Relaxed point defects in ZrTaN3 (Pnma)

Each is one defect in a periodic cell, named by the atoms that it adds and removes. Nearby atoms may have rearranged, and its site needn't be the most stable one. Unless it was free, the lattice is the bulk crystal's, which may come from another functional.

Ga in place of one Zr atom (GaN72Ta24Zr23, charge +1), loosely relaxed in r2SCAN:
120
Lattice="5.7356 -9.2843 0 5.7356 9.2843 0 0 0 12.0896" pbc="T T T"
Ta 9.8 2.31 0.529
Ta 4.291 -3.868 0.611
Ta 4.303 -0.783 0.612
Ta 10.051 -0.771 0.604
Ta 4.269 2.33 0.59
Ta 4.252 5.422 0.618
N 0.765 -0.821 0.693
N 6.48 -0.755 0.74
N 6.456 2.318 0.736
N 6.453 5.416 0.731
N 6.478 -3.856 0.763
N 3.028 0.764 1.148
N 3.056 -2.302 1.209
N 8.769 -2.324 1.184
N 8.783 0.744 1.234
N 2.971 3.858 1.2
N 8.711 3.92 1.186
N 5.939 -7.227 1.449
Ga 1.337 0.629 2.185
Zr 6.647 3.889 2.449
Zr 6.638 7.012 2.447
N 4.96 -6.856 2.474
Zr 6.657 -2.3 2.454
Zr 6.666 0.793 2.464
Zr 6.642 -5.39 2.554
N 4.91 -3.834 2.603
N 10.632 -0.821 2.564
N 4.925 -0.746 2.591
N 4.906 2.328 2.586
N 4.912 5.404 2.589
N 7.813 -0.76 3.436
N 2.035 -0.696 3.442
N 7.829 2.339 3.423
N 7.787 5.448 3.43
N 7.807 -3.839 3.456
N 2.052 2.271 3.464
Zr 3.775 -5.382 3.604
Zr 3.768 -2.291 3.583
Zr 9.511 -2.332 3.599
Zr 9.623 0.743 3.579
Zr 3.778 0.791 3.648
Zr 3.781 3.858 3.613
N 5.933 -5.397 4.805
N 5.93 -2.304 4.82
N 5.937 0.789 4.81
N 5.942 3.868 4.816
N 5.924 6.967 4.816
N 5.852 -8.507 4.946
N 3.614 -3.867 5.27
N 3.614 -0.775 5.294
N 9.357 -0.783 5.278
N 3.638 2.328 5.315
N 9.379 2.342 5.262
N 3.624 5.407 5.301
Ta 7.133 -6.977 5.405
Ta 7.154 -3.856 5.448
Ta 7.156 -0.762 5.419
Ta 1.372 -0.746 5.428
Ta 7.176 2.328 5.423
Ta 7.142 5.429 5.428
Ta 4.332 -2.315 6.63
Ta 10.097 0.774 6.635
Ta 4.353 -5.417 6.668
Ta 4.347 0.78 6.663
Ta 4.34 3.862 6.658
Ta 4.337 6.954 6.651
N 7.865 -5.418 6.785
N 2.13 -2.325 6.788
N 7.868 -2.31 6.79
N 2.137 0.777 6.778
N 7.887 0.784 6.781
N 7.883 3.864 6.796
N 5.552 -6.946 7.289
N 5.56 -3.864 7.253
N 5.556 -0.77 7.274
N 5.571 2.322 7.282
N 5.563 5.409 7.271
N 5.552 8.49 7.28
Zr 7.688 -3.864 8.476
Zr 1.957 -0.795 8.456
Zr 7.7 -0.77 8.483
Zr 1.947 2.329 8.456
Zr 7.729 2.321 8.485
Zr 7.705 5.405 8.486
N 3.693 -2.33 8.632
N 9.415 -2.332 8.642
N 3.683 0.792 8.647
N 9.435 0.78 8.649
N 3.697 -5.426 8.667
N 3.679 3.851 8.654
N 0.835 0.757 9.443
N 6.56 -5.399 9.482
N 6.549 -2.315 9.489
N 6.561 0.784 9.486
N 6.563 3.857 9.499
N 6.549 6.947 9.485
Zr 4.82 -3.871 9.637
Zr 4.818 -0.775 9.614
Zr 10.553 -0.776 9.616
Zr 4.854 2.32 9.616
Zr 4.822 5.411 9.629
Zr 4.879 -6.978 9.657
N 8.396 -3.855 10.83
N 2.672 -0.803 10.778
N 2.702 -3.885 10.86
N 8.413 -0.761 10.854
N 8.442 2.315 10.9
N 2.564 2.309 11.012
N 4.996 -2.308 11.347
N 4.977 0.778 11.329
N 10.779 0.765 11.321
N 4.963 3.859 11.338
N 4.978 6.932 11.336
N 5.08 -5.468 11.421
Ta 1.509 0.638 11.397
Ta 7.259 -5.309 11.481
Ta 7.179 -2.276 11.492
Ta 7.169 0.768 11.468
Ta 7.166 3.87 11.501
Ta 7.175 6.907 11.471

Ti in place of one Zr atom (N72Ta24TiZr23, charge +2), loosely relaxed in r2SCAN:
120
Lattice="5.7356 -9.2843 0 5.7356 9.2843 0 0 0 12.0896" pbc="T T T"
Ta 9.775 2.305 0.485
Ta 4.317 -3.874 0.594
Ta 4.26 -0.778 0.612
Ta 10.061 -0.77 0.603
Ta 4.226 2.318 0.599
Ta 4.269 5.422 0.619
N 6.468 -0.756 0.729
N 6.45 2.321 0.726
N 6.471 5.396 0.731
N 6.486 -3.841 0.755
N 0.747 -0.811 0.774
N 6.006 -7.08 1.248
N 3.058 -2.332 1.212
N 8.8 -2.307 1.211
N 8.77 0.749 1.238
N 2.99 0.758 1.21
N 2.99 3.881 1.232
N 8.778 3.881 1.243
Zr 6.668 -2.301 2.442
Zr 6.657 3.873 2.445
Zr 6.663 6.983 2.436
N 5.132 -7.006 2.463
Zr 6.682 -5.379 2.526
Zr 6.649 0.786 2.45
N 4.929 -3.866 2.595
N 4.921 -0.764 2.582
N 10.683 -0.752 2.6
Ti 0.919 0.719 2.611
N 4.901 2.323 2.58
N 4.929 5.413 2.59
N 7.81 -0.759 3.434
N 2.038 -0.744 3.428
N 2.031 2.245 3.428
N 7.822 2.325 3.419
N 7.807 5.42 3.431
N 7.818 -3.829 3.458
Zr 3.788 -5.385 3.603
Zr 3.783 -2.313 3.581
Zr 9.53 -2.319 3.602
Zr 9.539 0.748 3.594
Zr 3.753 0.774 3.58
Zr 3.798 3.87 3.603
N 5.933 -8.526 4.787
N 5.95 -5.408 4.792
N 5.926 -2.308 4.814
N 5.932 0.785 4.808
N 5.936 3.864 4.805
N 5.93 6.958 4.811
N 9.398 2.325 5.237
N 3.623 -3.881 5.267
N 3.608 -0.774 5.273
N 9.357 -0.766 5.279
N 3.612 2.332 5.275
N 3.629 5.416 5.299
Ta 7.155 -6.966 5.434
Ta 7.161 -3.853 5.44
Ta 1.411 -0.78 5.435
Ta 7.141 -0.765 5.423
Ta 7.16 2.322 5.418
Ta 7.149 5.413 5.423
Ta 4.336 -2.315 6.634
Ta 4.338 0.781 6.643
Ta 10.085 0.77 6.648
Ta 4.341 6.955 6.647
Ta 4.359 -5.417 6.653
Ta 4.344 3.865 6.66
N 7.869 -5.413 6.785
N 2.138 -2.333 6.784
N 7.87 -2.309 6.787
N 2.133 0.771 6.781
N 7.88 0.789 6.784
N 7.883 3.856 6.785
N 5.577 -6.967 7.237
N 5.556 -3.865 7.248
N 5.562 8.51 7.248
N 5.549 -0.764 7.256
N 5.561 2.321 7.256
N 5.562 5.408 7.268
Zr 7.694 -3.862 8.475
Zr 1.955 -0.776 8.481
Zr 7.702 -0.767 8.485
Zr 1.959 2.319 8.477
Zr 7.734 2.32 8.479
Zr 7.702 5.41 8.484
N 3.707 -5.431 8.641
N 3.687 -2.319 8.637
N 9.425 -2.324 8.637
N 3.681 0.793 8.65
N 9.441 0.784 8.637
N 3.682 3.852 8.654
N 6.569 -5.405 9.47
N 6.55 -2.312 9.48
N 0.839 0.769 9.483
N 6.56 0.79 9.488
N 6.562 3.852 9.494
N 6.556 6.952 9.484
Zr 4.89 -6.971 9.647
Zr 4.826 -3.87 9.622
Zr 4.817 -0.772 9.622
Zr 10.567 -0.773 9.626
Zr 4.854 2.32 9.623
Zr 4.822 5.414 9.629
N 8.399 -3.855 10.831
N 2.687 -3.889 10.862
N 2.648 -0.776 10.851
N 8.412 -0.759 10.852
N 8.455 2.318 10.903
N 2.551 2.32 11.068
N 4.99 -2.308 11.337
N 4.958 0.779 11.326
N 10.763 0.753 11.329
N 4.955 3.863 11.333
N 4.996 6.947 11.344
N 5.048 -5.429 11.358
Ta 7.237 -5.305 11.474
Ta 7.185 -2.275 11.471
Ta 1.476 0.66 11.539
Ta 7.15 0.764 11.483
Ta 7.151 3.871 11.485
Ta 7.195 6.915 11.475

Ti in place of one Zr atom (N144Ta48TiZr47), loosely relaxed in r2SCAN:
240
Lattice="-11.4713 -9.2843 0 11.4713 -9.2843 0 0 -9.2843 12.0896" pbc="T T T"
Ta -1.455 -16.258 0.62
Ta -7.201 -13.152 0.605
Ta -1.464 -13.161 0.611
Ta 4.271 -13.153 0.605
Ta -7.203 -10.059 0.598
Ta -1.465 -10.06 0.609
Ta 4.271 -10.058 0.605
Ta 10.016 -10.048 0.621
Ta -7.203 -6.962 0.598
Ta -1.466 -6.961 0.609
Ta 4.271 -6.963 0.605
Ta -1.464 -3.861 0.611
N 0.737 -16.279 0.786
N -4.997 -13.156 0.752
N 0.736 -13.16 0.755
N 6.474 -13.149 0.752
N -4.997 -10.06 0.751
N 0.738 -10.06 0.752
N 6.473 -10.057 0.751
N -10.735 -10.028 0.785
N -4.997 -6.961 0.751
N 0.737 -6.961 0.753
N 6.473 -6.964 0.751
N 0.736 -3.861 0.754
N -2.68 -14.709 1.225
N 3.044 -14.702 1.221
N -8.427 -11.604 1.221
N -2.686 -11.609 1.219
N 3.05 -11.608 1.218
N 8.791 -11.597 1.225
N -8.426 -8.511 1.193
N -2.686 -8.511 1.217
N 3.051 -8.511 1.217
N 8.786 -8.51 1.225
N -2.687 -5.412 1.219
N 3.049 -5.413 1.218
Zr -4.827 -14.702 2.449
Zr 0.898 -14.742 2.445
Zr 6.636 -14.7 2.449
Zr -10.574 -11.561 2.445
Zr -4.835 -11.606 2.449
Zr 6.644 -11.604 2.449
Zr 0.907 -8.51 2.45
Zr 6.65 -8.511 2.45
Ti 0.887 -17.792 2.46
Zr 0.906 -11.619 2.45
Zr -4.846 -8.511 2.451
Zr 0.906 -5.401 2.451
N -0.798 -19.32 2.606
N -0.797 -16.27 2.606
N 4.903 -16.251 2.59
N -0.818 -13.158 2.601
N 4.915 -13.156 2.599
N -6.556 -13.149 2.599
N -6.568 -10.055 2.59
N -0.819 -10.06 2.6
N 4.918 -10.059 2.6
N -0.819 -6.961 2.6
N 4.918 -6.962 2.6
N -0.818 -3.863 2.601
N 1.988 -19.252 3.407
N 1.987 -16.338 3.407
N -3.68 -16.246 3.447
N -3.687 -13.152 3.445
N 2.043 -13.174 3.442
N 7.784 -13.154 3.445
N -9.428 -13.13 3.442
N -3.693 -10.056 3.444
N 2.049 -10.063 3.446
N 7.791 -10.059 3.447
N -3.694 -6.965 3.444
N 2.049 -6.958 3.446
Zr -1.933 -17.795 3.597
Zr 3.715 -17.795 3.561
Zr -7.697 -14.697 3.599
Zr -1.955 -14.703 3.602
Zr 3.768 -14.704 3.581
Zr -7.703 -11.601 3.581
Zr -1.962 -11.607 3.6
Zr 3.775 -11.608 3.599
Zr 9.515 -11.603 3.602
Zr -1.964 -8.511 3.598
Zr 3.775 -8.51 3.599
Zr -1.962 -5.415 3.6
N 0.18 -20.88 4.814
N 0.146 -17.795 4.835
N -5.557 -14.701 4.823
N 0.18 -14.71 4.814
N 5.909 -14.7 4.819
N -5.562 -11.606 4.819
N 0.18 -11.609 4.824
N 5.914 -11.605 4.823
N -5.568 -8.511 4.822
N 0.18 -8.51 4.824
N 5.915 -8.511 4.822
N 0.18 -5.412 4.823
N 3.575 -19.353 5.26
N -2.136 -19.347 5.303
N -7.867 -16.248 5.297
N -2.136 -16.242 5.303
N 3.575 -16.237 5.26
N -7.871 -13.156 5.29
N -2.133 -13.155 5.297
N 9.338 -13.151 5.297
N 3.6 -13.15 5.29
N -2.135 -10.058 5.296
N 3.604 -10.058 5.298
N -2.135 -6.963 5.295
Ta 1.382 -19.334 5.425
Ta 1.382 -16.255 5.426
Ta -4.332 -16.248 5.436
Ta 7.129 -16.249 5.435
Ta -10.066 -13.151 5.436
Ta -4.335 -13.152 5.437
Ta 1.405 -13.155 5.436
Ta 7.136 -13.154 5.437
Ta -4.342 -10.056 5.435
Ta 1.404 -10.059 5.439
Ta 7.139 -10.057 5.436
Ta 1.404 -6.962 5.439
Ta 4.315 -17.795 6.621
Ta 4.32 -14.698 6.64
Ta -7.151 -11.608 6.64
Ta -1.408 -8.511 6.65
Ta -1.41 -20.89 6.656
Ta -7.146 -17.795 6.653
Ta -1.415 -17.795 6.651
Ta -7.144 -14.699 6.652
Ta -1.41 -14.7 6.656
Ta 10.064 -14.702 6.651
Ta -1.407 -11.604 6.651
Ta 4.327 -11.607 6.652
N 2.122 -20.888 6.787
N -3.61 -17.795 6.792
N 2.121 -17.796 6.78
N -9.344 -14.699 6.792
N -3.612 -14.697 6.795
N 2.123 -14.703 6.787
N 7.86 -14.702 6.792
N -3.611 -11.603 6.792
N 2.128 -11.607 6.792
N 7.86 -11.608 6.795
N -3.612 -8.511 6.792
N 2.127 -8.511 6.796
N 5.536 -19.34 7.246
N 5.535 -16.25 7.246
N -0.183 -22.437 7.264
N -5.921 -19.343 7.267
N -0.185 -19.343 7.265
N -5.921 -16.247 7.267
N -0.184 -16.247 7.264
N -0.183 -13.153 7.264
N 5.548 -13.157 7.262
N -5.924 -13.149 7.262
N -0.183 -10.057 7.266
N -0.183 -6.964 7.266
Zr 1.955 -22.437 8.487
Zr -3.78 -19.343 8.491
Zr 1.953 -19.343 8.481
Zr -9.516 -16.25 8.497
Zr -3.78 -16.248 8.491
Zr 1.953 -16.247 8.482
Zr 7.695 -16.249 8.487
Zr -3.778 -13.15 8.489
Zr 1.955 -13.153 8.487
Zr 7.693 -13.156 8.489
Zr -3.777 -10.057 8.487
Zr 1.955 -10.055 8.498
N -2.053 -20.892 8.646
N 3.679 -20.891 8.638
N -7.789 -17.795 8.648
N -2.054 -17.795 8.647
N 3.678 -17.795 8.631
N -7.789 -14.701 8.645
N -2.053 -14.699 8.646
N 3.68 -14.699 8.638
N 9.42 -14.701 8.645
N -2.051 -11.605 8.645
N 3.682 -11.605 8.645
N -2.052 -8.511 8.644
N 0.816 -23.983 9.493
N -4.921 -20.893 9.489
N 0.813 -20.891 9.491
N -4.92 -17.795 9.489
N 0.814 -17.795 9.488
N 6.547 -17.795 9.483
N -4.921 -14.698 9.489
N 0.814 -14.699 9.491
N 6.548 -14.704 9.486
N -4.923 -11.602 9.486
N 0.816 -11.607 9.493
N 0.819 -8.511 9.508
Zr -0.908 -22.439 9.646
Zr -6.646 -19.343 9.641
Zr -0.909 -19.342 9.644
Zr 4.82 -19.341 9.635
Zr 10.564 -16.25 9.647
Zr -6.645 -16.248 9.641
Zr -0.909 -16.248 9.644
Zr 4.82 -16.249 9.636
Zr -6.645 -13.151 9.637
Zr -0.909 -13.151 9.646
Zr 4.826 -13.155 9.638
Zr -0.907 -10.056 9.647
N -3.051 -22.443 10.874
N 2.681 -22.442 10.874
N -8.789 -19.342 10.883
N -3.052 -19.345 10.873
N 2.681 -19.345 10.872
N 8.417 -19.339 10.869
N 8.417 -16.251 10.87
N -8.79 -16.249 10.883
N -3.052 -16.246 10.873
N 2.681 -16.245 10.872
N -3.051 -13.147 10.874
N 2.681 -13.148 10.874
N -0.733 -24 11.347
N -6.477 -20.893 11.335
N -0.741 -20.894 11.34
N 4.993 -20.891 11.336
N -6.473 -17.795 11.334
N -0.739 -17.795 11.339
N 4.993 -17.795 11.334
N 10.727 -17.795 11.343
N -6.477 -14.697 11.335
N -0.742 -14.697 11.34
N 4.993 -14.7 11.336
N -0.734 -11.591 11.347
Ta 1.472 -23.986 11.489
Ta -4.272 -20.893 11.482
Ta 1.459 -20.892 11.485
Ta 7.197 -20.885 11.479
Ta -10.02 -17.796 11.536
Ta -4.272 -17.795 11.485
Ta 1.463 -17.795 11.481
Ta 7.196 -17.795 11.479
Ta -4.272 -14.698 11.482
Ta 1.459 -14.699 11.485
Ta 7.197 -14.705 11.479
Ta 1.472 -11.604 11.489

Sb in place of one Zr atom (N72SbTa24Zr23, charge +1), loosely relaxed in r2SCAN:
120
Lattice="5.7356 -9.2843 0 5.7356 9.2843 0 0 0 12.0896" pbc="T T T"
Ta 4.273 -3.875 0.615
Ta 4.311 -0.788 0.609
Ta 9.986 -0.772 0.59
Ta 4.31 2.333 0.609
Ta 9.985 2.317 0.593
Ta 4.272 5.42 0.614
N 6.459 -7.008 0.72
N 0.723 -0.733 0.719
N 6.47 -3.884 0.757
N 6.483 -0.778 0.752
N 6.483 2.324 0.752
N 6.469 5.431 0.757
N 3.046 -2.306 1.232
N 8.769 -2.336 1.21
N 3.064 0.771 1.213
N 8.782 0.773 1.213
N 3.044 3.85 1.233
N 8.768 3.881 1.208
Sb 1.16 0.771 2.199
Zr 6.634 -5.423 2.462
Zr 6.658 -2.325 2.455
Zr 6.673 0.772 2.46
Zr 6.657 3.87 2.454
Zr 6.635 6.966 2.461
N 4.888 -6.921 2.574
N 4.919 -3.867 2.607
N 4.931 -0.776 2.602
N 10.626 -0.817 2.573
N 4.931 2.32 2.601
N 4.919 5.411 2.607
N 7.78 -3.897 3.445
N 7.801 -0.779 3.446
N 7.8 2.324 3.446
N 7.78 5.44 3.445
N 2.028 -0.669 3.453
N 2.026 2.211 3.453
Zr 3.767 -5.412 3.61
Zr 3.783 -2.319 3.59
Zr 9.504 -2.326 3.611
Zr 9.602 0.773 3.568
Zr 3.784 3.862 3.59
Zr 3.811 0.773 3.653
N 5.927 -5.427 4.816
N 5.926 -2.325 4.823
N 5.917 0.773 4.82
N 5.925 3.869 4.823
N 5.926 6.971 4.817
N 5.851 -8.513 4.937
N 3.609 -3.868 5.294
N 3.595 -0.793 5.286
N 9.346 -0.788 5.297
N 3.595 2.341 5.285
N 9.347 2.334 5.297
N 3.608 5.415 5.293
Ta 7.138 -3.873 5.441
Ta 7.151 -0.774 5.43
Ta 7.151 2.321 5.43
Ta 7.137 5.419 5.44
Ta 7.106 -6.981 5.463
Ta 1.37 -0.757 5.463
Ta 10.068 0.772 6.626
Ta 4.331 -5.417 6.662
Ta 4.328 -2.327 6.651
Ta 4.345 0.772 6.672
Ta 4.328 3.87 6.652
Ta 4.33 6.961 6.662
N 7.859 -5.413 6.804
N 2.122 -2.327 6.804
N 7.858 -2.322 6.8
N 2.13 0.772 6.795
N 7.862 0.772 6.789
N 7.858 3.865 6.8
N 5.555 -6.949 7.275
N 5.552 -3.869 7.266
N 5.544 -0.774 7.263
N 5.544 2.32 7.263
N 5.551 5.414 7.266
N 5.554 8.494 7.276
Zr 7.694 -3.864 8.492
Zr 1.968 -0.792 8.478
Zr 7.697 -0.773 8.491
Zr 1.969 2.338 8.479
Zr 7.698 2.318 8.491
Zr 7.694 5.408 8.491
N 3.686 -2.323 8.649
N 3.687 0.773 8.646
N 9.419 0.773 8.643
N 3.687 3.87 8.649
N 3.679 -5.414 8.654
N 9.414 -2.324 8.654
N 0.818 0.774 9.442
N 6.556 -5.411 9.495
N 6.55 -2.318 9.497
N 6.549 0.773 9.494
N 6.55 3.864 9.497
N 6.556 6.956 9.495
Zr 4.818 -6.964 9.629
Zr 4.823 -3.87 9.646
Zr 4.826 -0.777 9.643
Zr 10.555 -0.776 9.627
Zr 4.825 2.321 9.643
Zr 4.823 5.415 9.646
N 2.684 -0.776 10.843
N 2.683 2.321 10.846
N 2.687 -3.865 10.87
N 8.423 -3.873 10.872
N 8.423 -0.776 10.875
N 8.42 2.322 10.875
Ta 1.471 0.771 11.347
N 10.727 0.773 11.314
N 5.013 -5.424 11.356
N 4.998 -2.322 11.354
N 4.997 0.772 11.357
N 4.997 3.865 11.354
N 5.011 6.969 11.356
Ta 7.207 -5.409 11.481
Ta 1.473 -2.331 11.478
Ta 7.197 -2.322 11.493
Ta 7.198 0.771 11.485
Ta 7.196 3.868 11.492

Sb in place of one Zr atom (N72SbTa24Zr23, charge -1), loosely relaxed in r2SCAN:
120
Lattice="5.7356 -9.2843 0 5.7356 9.2843 0 0 0 12.0896" pbc="T T T"
Ta 4.267 -3.857 0.608
Ta 4.294 -0.775 0.617
Ta 10.002 -0.785 0.591
Ta 4.293 2.323 0.616
Ta 10.003 2.335 0.592
Ta 4.267 5.406 0.606
N 6.463 -6.927 0.716
N 6.463 -3.87 0.746
N 0.727 -0.808 0.715
N 6.479 -0.771 0.748
N 6.478 2.32 0.748
N 6.463 5.42 0.747
N 3.052 -2.311 1.226
N 8.761 -2.339 1.179
N 3.055 0.773 1.218
N 8.802 0.774 1.215
N 3.051 3.859 1.225
N 8.76 3.887 1.178
Sb 1.084 0.773 2.279
Zr 6.616 -5.399 2.442
Zr 6.638 -2.324 2.44
Zr 6.661 0.773 2.441
Zr 6.637 3.87 2.439
Zr 6.617 6.946 2.441
N 4.892 -6.872 2.564
N 4.917 -3.861 2.601
N 10.627 -0.864 2.564
N 4.93 -0.768 2.602
N 4.93 2.317 2.602
N 4.916 5.407 2.601
N 7.797 -3.866 3.447
N 7.812 -0.774 3.439
N 7.812 2.322 3.439
N 7.795 5.414 3.446
N 2.038 -0.741 3.46
Zr 9.617 0.773 3.542
N 2.037 2.287 3.461
Zr 3.751 -5.399 3.607
Zr 3.763 -2.315 3.596
Zr 9.487 -2.339 3.606
Zr 3.795 0.774 3.646
Zr 3.762 3.862 3.597
N 5.91 -5.405 4.832
N 5.925 -2.316 4.818
N 5.925 0.774 4.81
N 5.925 3.863 4.819
N 5.911 6.953 4.831
N 5.872 -8.511 4.916
N 3.61 -3.855 5.303
N 3.612 -0.777 5.299
N 9.355 -0.783 5.289
N 3.612 2.328 5.298
N 9.355 2.332 5.288
N 3.61 5.405 5.304
Ta 7.142 -3.874 5.438
Ta 7.157 -0.772 5.411
Ta 7.156 2.321 5.411
Ta 7.142 5.423 5.437
Ta 7.12 -6.967 5.453
Ta 1.384 -0.767 5.454
Ta 4.335 -5.416 6.645
Ta 10.07 0.773 6.613
Ta 4.334 6.963 6.646
Ta 4.335 -2.319 6.655
Ta 4.346 0.773 6.677
Ta 4.335 3.866 6.656
N 7.863 -5.411 6.797
N 2.127 -2.327 6.797
N 7.865 -2.312 6.789
N 2.133 0.774 6.793
N 7.871 0.774 6.78
N 7.865 3.859 6.788
N 5.564 -6.95 7.272
N 5.56 -3.86 7.267
N 5.555 -0.769 7.271
N 5.555 2.318 7.271
N 5.56 5.409 7.268
N 5.564 8.499 7.272
Zr 7.701 -3.862 8.484
Zr 1.971 -0.783 8.483
Zr 7.702 -0.771 8.476
Zr 1.97 2.332 8.484
Zr 7.702 2.32 8.476
Zr 7.702 5.411 8.484
N 3.682 -5.408 8.639
N 3.682 -2.316 8.642
N 9.418 -2.327 8.639
N 3.684 0.775 8.645
N 9.422 0.775 8.635
N 3.682 3.865 8.643
N 6.554 -5.41 9.482
N 6.559 -2.313 9.489
N 0.823 0.775 9.467
N 6.559 0.774 9.488
N 6.559 3.862 9.489
N 6.554 6.959 9.481
Zr 4.825 -6.956 9.625
Zr 4.838 -3.864 9.645
Zr 10.56 -0.78 9.625
Zr 4.837 5.412 9.644
Zr 4.835 -0.773 9.651
Zr 4.836 2.321 9.651
N 2.688 -3.866 10.862
N 8.425 -3.869 10.863
N 2.679 -0.772 10.85
N 8.43 -0.77 10.864
N 2.68 2.321 10.851
N 8.428 2.319 10.863
N 4.994 -5.414 11.321
N 4.996 -2.313 11.334
N 4.995 0.774 11.335
N 10.743 0.775 11.331
N 4.997 3.862 11.335
N 4.995 6.961 11.322
Ta 1.458 0.774 11.406
Ta 7.196 -5.407 11.47
Ta 1.461 -2.329 11.468
Ta 7.2 -2.322 11.488
Ta 7.2 0.774 11.473
Ta 7.2 3.868 11.488

Mo in place of one Ta atom (MoN72Ta23Zr24, charge +1), loosely relaxed in r2SCAN:
120
Lattice="5.7356 -9.2843 0 5.7356 9.2843 0 0 0 12.0896" pbc="T T T"
Ta 4.263 -3.859 0.609
Ta 4.283 -0.765 0.632
Ta 10.003 -0.778 0.601
Ta 4.282 2.312 0.633
Ta 10.004 2.325 0.602
Ta 4.262 5.406 0.609
N 6.47 -7.01 0.706
N 6.465 -3.87 0.74
N 6.48 -0.77 0.75
N 0.735 -0.726 0.705
N 6.481 2.318 0.75
N 6.465 5.417 0.741
N 3.032 -2.307 1.212
N 8.78 -2.326 1.219
N 8.795 0.773 1.21
N 3.033 3.855 1.212
N 8.781 3.872 1.219
N 3.076 0.774 1.257
Zr 0.929 0.775 2.4
Zr 6.651 3.867 2.45
Zr 6.659 -5.411 2.451
Zr 6.65 -2.319 2.45
Zr 6.656 0.774 2.455
Zr 6.657 6.958 2.452
N 4.93 -6.954 2.585
N 4.916 -3.862 2.596
N 4.928 -0.78 2.606
N 10.666 -0.783 2.584
N 4.928 2.327 2.607
N 4.916 5.408 2.596
N 7.789 -3.87 3.445
N 2.053 -0.774 3.435
N 7.798 -0.774 3.443
N 2.053 2.321 3.436
N 7.798 2.321 3.443
N 7.788 5.417 3.444
Zr 3.78 -5.413 3.596
Zr 3.777 -2.319 3.606
Zr 9.517 -2.323 3.596
Zr 3.776 0.774 3.601
Zr 9.531 0.774 3.591
Zr 3.776 3.866 3.606
N 5.919 -8.511 4.822
N 5.92 -5.413 4.827
N 5.923 -2.319 4.832
N 5.924 0.774 4.826
N 5.922 3.867 4.832
N 5.921 6.961 4.827
N 3.611 -3.867 5.295
N 3.609 -0.773 5.292
N 9.353 -0.775 5.292
N 3.609 2.321 5.293
N 9.353 2.323 5.292
N 3.611 5.417 5.294
Ta 7.134 -6.964 5.423
Ta 7.142 -3.867 5.44
Ta 1.398 -0.771 5.425
Ta 7.144 -0.771 5.435
Ta 7.144 2.32 5.434
Ta 7.142 5.415 5.44
Ta 10.069 0.773 6.648
Ta 4.332 -5.414 6.651
Ta 4.338 -2.321 6.655
Ta 4.338 0.773 6.652
Ta 4.338 3.868 6.655
Ta 4.333 6.961 6.65
N 7.865 -5.416 6.798
N 2.129 -2.322 6.798
N 7.866 -2.32 6.799
N 2.124 0.774 6.795
N 7.866 0.774 6.796
N 7.866 3.867 6.799
N 5.554 -6.962 7.272
N 5.552 -3.865 7.272
N 5.555 -0.771 7.268
N 5.553 2.319 7.268
N 5.552 5.413 7.272
N 5.555 8.51 7.272
Zr 7.693 -3.868 8.497
Zr 1.968 -0.783 8.465
Zr 7.699 -0.774 8.489
Zr 1.967 2.331 8.466
Zr 7.696 2.322 8.489
Zr 7.692 5.416 8.498
N 3.681 -5.406 8.65
N 9.417 -2.331 8.649
N 9.422 0.775 8.642
N 3.681 -2.304 8.657
N 3.681 0.774 8.651
N 3.68 3.853 8.657
N 6.554 -5.426 9.494
N 6.556 -2.318 9.495
N 0.811 0.773 9.49
N 6.561 0.774 9.494
N 6.556 3.867 9.495
N 6.555 6.976 9.495
Zr 4.814 -6.95 9.625
Zr 4.818 -3.858 9.645
Zr 4.838 -0.765 9.643
Zr 10.547 -0.787 9.626
Zr 4.838 2.312 9.644
Zr 4.818 5.405 9.645
N 2.681 -3.856 10.871
N 8.415 -3.881 10.87
N 8.435 -0.772 10.873
N 2.635 -0.711 10.873
N 2.636 2.26 10.87
N 8.436 2.32 10.871
N 4.996 -5.407 11.347
N 4.986 -2.304 11.345
N 4.989 0.773 11.344
N 10.752 0.773 11.316
N 4.986 3.851 11.345
N 4.995 6.953 11.347
Mo 1.439 0.774 11.375
Ta 7.165 -5.416 11.491
Ta 7.199 -2.324 11.486
Ta 7.201 0.773 11.489
Ta 7.199 3.869 11.486
Ta 7.163 6.959 11.493
